Relaxed structures from a DFT study of B on Ga's site next to a vacancy of Ga in GaN (P63mc)

They can include metastable forms and reference structures, such as a clean host or a free molecule. Learned potentials proposed many of the starting structures, and made any amorphous part.

A periodic cell (BGa76N78, charge -3), relaxed in HSE06:
155
Lattice="11.1438 -2.7574 5.1846 -1.592 -8.2721 10.3692 6.3679 -5.5148 -10.3692" pbc="T T T"
N 7.95 -6.432 -8.422
Ga 6.371 -7.362 -7.776
N 4.788 -4.594 -5.875
N 6.378 -7.365 -5.827
N 12.782 -7.351 -5.819
N 9.566 -7.344 -5.837
Ga 9.55 -9.183 -5.188
Ga 4.787 -6.43 -5.2
Ga 7.964 -6.421 -5.206
Ga 11.168 -6.433 -5.192
Ga 6.357 -9.198 -5.144
N 9.555 -9.179 -3.254
N 4.769 -6.428 -3.261
N 7.971 -6.431 -3.265
N 6.342 -9.205 -3.207
N 12.735 -9.195 -3.229
N 15.92 -9.207 -3.225
N 11.154 -6.432 -3.234
N 3.188 -3.67 -3.24
N 6.366 -3.685 -3.231
Ga 15.956 -7.335 -2.67
Ga 11.124 -10.102 -2.575
Ga 14.326 -10.115 -2.587
Ga 9.546 -7.352 -2.596
Ga 12.745 -7.354 -2.597
Ga 4.777 -4.61 -2.579
Ga 7.956 -4.613 -2.578
Ga 4.803 -10.179 -2.451
Ga 7.949 -10.097 -2.536
Ga 6.368 -7.361 -2.544
N 8.116 -10.179 -0.702
N 6.369 -7.155 -0.705
N 6.113 -12.749 -0.568
N 4.584 -10.537 -0.601
N 11.183 -10.101 -0.63
N 14.342 -10.121 -0.637
N 3.215 -7.42 -0.635
N 12.748 -7.352 -0.639
N 9.567 -7.341 -0.645
N 4.736 -4.556 -0.631
N 7.988 -4.561 -0.628
N 11.149 -4.585 -0.631
N 3.136 -1.793 -0.635
Ga 14.329 -11.961 0.024
B 4.713 -11.935 -0.045
Ga 7.829 -11.856 -0.009
Ga 11.096 -11.943 -0.015
Ga 3.274 -9.307 -0.008
Ga 9.514 -9.202 -0.012
Ga 12.752 -9.198 0.005
Ga 4.811 -6.461 -0.011
Ga 7.93 -6.46 -0.012
Ga 11.142 -6.436 -0.004
Ga 14.344 -6.433 -0.018
Ga 6.364 -3.691 -0.014
Ga 3.162 -3.648 -0.001
Ga 1.531 -0.841 -0.006
N 4.751 -11.965 1.676
N 7.947 -11.951 1.948
N 11.142 -11.955 1.948
N 3.175 -9.197 1.949
N 1.599 -6.44 1.949
N 9.559 -14.712 1.954
N 14.353 -11.973 1.975
N 9.571 -9.188 1.957
N 12.754 -9.2 1.962
N 4.769 -6.42 1.955
N 7.971 -6.419 1.959
N 11.152 -6.435 1.955
N 3.174 -3.667 1.957
N 6.369 -3.674 1.952
N 9.56 -3.653 1.975
N 6.374 -9.183 2.166
Ga 6.321 -12.833 2.503
Ga 4.818 -10.129 2.451
Ga 9.533 -12.86 2.571
Ga 12.745 -12.865 2.603
Ga 7.934 -10.087 2.551
Ga 11.145 -10.112 2.584
Ga 14.355 -10.134 2.597
Ga 3.202 -7.367 2.581
Ga 6.367 -7.38 2.557
Ga 9.545 -7.358 2.583
Ga 12.746 -7.36 2.587
Ga 1.592 -4.604 2.596
Ga 4.775 -4.597 2.583
Ga 7.967 -4.593 2.588
Ga 11.143 -4.597 2.594
Ga 3.18 -1.825 2.582
Ga 6.382 -1.838 2.593
N 6.345 -12.859 4.489
N 9.544 -12.874 4.535
N 12.709 -12.869 4.548
N 1.583 -10.105 4.545
N 4.747 -10.143 4.51
N 11.156 -10.114 4.546
N 3.182 -7.351 4.546
N 9.552 -7.354 4.548
N 12.741 -7.375 4.545
N 1.587 -4.597 4.549
N 4.778 -4.583 4.543
N 11.144 -4.618 4.546
N 14.502 -15.585 4.632
N 7.99 -10.126 4.559
N 6.366 -7.311 4.566
N 7.98 -4.572 4.551
Ga 6.358 -9.195 5.078
Ga 12.818 -14.696 5.174
Ga 7.946 -11.953 5.159
Ga 11.141 -11.957 5.176
Ga 4.771 -11.945 5.177
Ga 3.196 -9.2 5.168
Ga 9.556 -9.2 5.178
Ga 12.774 -9.233 5.175
Ga 11.149 -6.451 5.179
Ga 1.586 -6.439 5.199
Ga 4.774 -6.426 5.191
Ga 7.959 -6.424 5.182
Ga 6.377 -3.674 5.185
Ga 9.585 -3.656 5.191
N 12.737 -14.706 7.132
N 7.952 -11.959 7.126
N 11.137 -11.951 7.136
N 3.179 -9.188 7.134
N 6.357 -9.191 7.096
N 9.554 -9.191 7.137
N 1.557 -6.447 7.14
N 7.956 -6.435 7.142
N 11.145 -6.443 7.134
N 4.754 -6.429 7.152
Ga 7.943 -10.111 7.745
Ga 9.546 -12.865 7.777
Ga 12.743 -12.865 7.768
Ga 1.587 -10.1 7.777
Ga 4.777 -10.109 7.763
Ga 11.148 -10.113 7.767
Ga 6.353 -7.362 7.766
Ga 9.548 -7.353 7.775
Ga -0.05 -7.32 7.827
Ga 3.148 -7.342 7.8
N 4.772 -10.11 9.729
N 7.959 -10.097 9.707
N 11.145 -10.109 9.715
N 3.125 -7.371 9.746
N 6.354 -7.354 9.733
N 9.551 -7.349 9.72
Ga 7.963 -11.926 10.379
Ga 11.145 -11.936 10.381
Ga 3.17 -9.186 10.364
Ga 6.368 -9.193 10.376
Ga 9.55 -9.186 10.353
N 11.137 -11.931 12.342
N 6.39 -9.2 12.341
N 9.55 -9.202 12.273
Ga 8.011 -10.082 13.022
